Relaxed surfaces of Sr2Cu3O5 (Cmmm)

Miller indices refer to the conventional cell with roughly a = 3.9 Å, b = 19.4 Å, c = 3.5 Å. A slab's termination, or an adsorbate's site, needn't be the most stable one. Unless it was free, the lattice is the bulk crystal's, which may come from another functional.

A (010) slab with O added as an adsorbate (Cu12O21Sr8, net moment 2.1 μB), relaxed in RPBE with the first 24 atoms held:
41
Lattice="4.7818 5.3391 0 -5.9614 5.3391 0 0 0 23.4447" pbc="T T F"
Cu -0.294 2.669 6.527
O -1.784 4.004 6.458
Cu -3.275 5.338 6.527
Cu 2.097 5.338 6.527
O -4.765 6.673 6.458
O 0.607 6.673 6.458
Cu -0.884 8.008 6.527
O -2.374 9.343 6.458
Sr -2.979 2.668 8.404
Sr -5.96 5.338 8.404
Sr -0.588 5.338 8.404
Sr -3.569 8.007 8.404
O -0.294 2.669 8.52
O -3.275 5.339 8.52
O 2.096 5.339 8.52
O -0.884 8.008 8.52
O 1.196 1.334 10.472
Cu -0.295 2.669 10.472
O -1.785 4.004 10.472
O 3.587 4.004 10.472
Cu -3.275 5.339 10.472
Cu 2.096 5.339 10.472
O 0.606 6.674 10.472
Cu -0.884 8.008 10.472
O 2.092 5.347 12.406
O -0.876 8.009 12.411
O -0.261 2.638 12.477
Sr 2.414 2.703 12.493
Sr 4.754 5.307 12.497
O -3.299 5.381 12.474
Sr -0.578 5.388 12.475
Sr 1.791 7.961 12.497
Cu -0.358 2.92 14.446
Cu -3.207 5.114 14.438
Cu 2.074 5.32 14.422
O 0.583 6.653 14.439
Cu -0.889 8.003 14.419
O -2.377 9.338 14.426
O -1.818 3.972 14.629
O 1.22 2.054 14.934
O -4.79 5.98 14.908

A (010) slab with O added as an adsorbate (Cu12O21Sr8, net moment 0.6 μB), relaxed in RPBE with the first 24 atoms held:
41
Lattice="4.7818 5.3391 0 -5.9614 5.3391 0 0 0 23.4447" pbc="T T F"
Cu -0.294 2.669 6.527
O -1.784 4.004 6.458
Cu -3.275 5.338 6.527
Cu 2.097 5.338 6.527
O -4.765 6.673 6.458
O 0.607 6.673 6.458
Cu -0.884 8.008 6.527
O -2.374 9.343 6.458
Sr -2.979 2.668 8.404
Sr -5.96 5.338 8.404
Sr -0.588 5.338 8.404
Sr -3.569 8.007 8.404
O -0.294 2.669 8.52
O -3.275 5.339 8.52
O 2.096 5.339 8.52
O -0.884 8.008 8.52
O 1.196 1.334 10.472
Cu -0.295 2.669 10.472
O -1.785 4.004 10.472
O 3.587 4.004 10.472
Cu -3.275 5.339 10.472
Cu 2.096 5.339 10.472
O 0.606 6.674 10.472
Cu -0.884 8.008 10.472
O -0.277 2.653 12.349
O 2.094 5.341 12.42
O -3.294 5.355 12.384
O -0.883 8.008 12.416
Sr -0.004 0.02 12.519
Sr -2.941 2.691 12.548
Sr 2.371 2.672 12.519
Sr -0.607 5.297 12.548
Cu 2.09 5.344 14.404
Cu -0.881 8.005 14.39
O -1.831 4.045 14.538
O 3.584 4.006 14.467
O 0.605 6.674 14.504
O -4.559 6.489 14.609
Cu -3.174 5.248 14.76
Cu -0.574 2.919 15.159
O 0.731 1.75 15.699
